Relaxed crystal structures

HfTiMn4 (F-43m), relaxed in PBEsol:
{"group": "F-43m", "cell": {"a": 6.769}, "sites": [["Hf", "4a", 0, 0, 0], ["Ti", "4c", 0.25, 0.25, 0.25], ["Mn", "16e", 0.6246, 0.6246, 0.6246]]}

CsTiTe2 (P-3m1), relaxed in r2SCAN:
{"group": "P-3m1", "cell": {"a": 4.221, "c": 8.866}, "sites": [["Ti", "1a", 0, 0, 0], ["Cs", "1b", 0, 0, 0.5], ["Te", "2d", "1/3", "2/3", 0.1742]]}

K4HfTi3Te8 (R-3m), relaxed in r2SCAN:
{"group": "R-3m", "cell": {"a": 8.419, "c": 24.368}, "sites": [["Hf", "3a", 0, 0, 0], ["Ti", "9e", 0.5, 0, 0], ["K", "3b", 0, 0, 0.5], ["K", "9d", 0.5, 0, 0.5], ["Te", "6c", 0, 0, 0.2694], ["Te", "18h", 0.4998, 0.5002, 0.2679]]}

K4ScTi3Te8 (R-3m), relaxed in r2SCAN:
{"group": "R-3m", "cell": {"a": 8.447, "c": 24.274}, "sites": [["Sc", "3a", 0, 0, 0], ["Ti", "9e", 0.5, 0, 0], ["K", "3b", 0, 0, 0.5], ["K", "9d", 0.5, 0, 0.5], ["Te", "6c", 0, 0, 0.2691], ["Te", "18h", 0.497, 0.503, 0.2686]]}

K9ZrTi8Te18 (C2), relaxed in r2SCAN:
{"group": "C2", "cell": {"a": 21.532, "b": 12.491, "c": 8.261, "beta": 90.06}, "sites": [["K", "2a", 0, 0, 0], ["K", "2a", 0, 0.328, 0], ["K", "2a", 0, 0.6687, 0], ["K", "4c", 0.1647, 0.1698, 0.9975], ["K", "4c", 0.1662, 0.8301, 0.9986], ["K", "4c", 0.1666, 0.4981, 0.9978], ["Zr", "2b", 0, 0.6539, 0.5], ["Ti", "2b", 0, 0.0008, 0.5], ["Ti", "2b", 0, 0.337, 0.5], ["Ti", "4c", 0.1698, 0.1542, 0.5025], ["Ti", "4c", 0.1715, 0.8447, 0.5011], ["Ti", "4c", 0.1743, 0.4991, 0.5001], ["Te", "4c", 0.0556, 0.1662, 0.3123], ["Te", "4c", 0.0568, 0.8344, 0.3107], ["Te", "4c", 0.0576, 0.496, 0.2982], ["Te", "4c", 0.1119, 0.3321, 0.684], ["Te", "4c", 0.1119, 0.9987, 0.6965], ["Te", "4c", 0.1145, 0.6668, 0.69], ["Te", "4c", 0.2212, 0.0003, 0.2946], ["Te", "4c", 0.2214, 0.3311, 0.3073], ["Te", "4c", 0.2222, 0.6675, 0.3069]]}
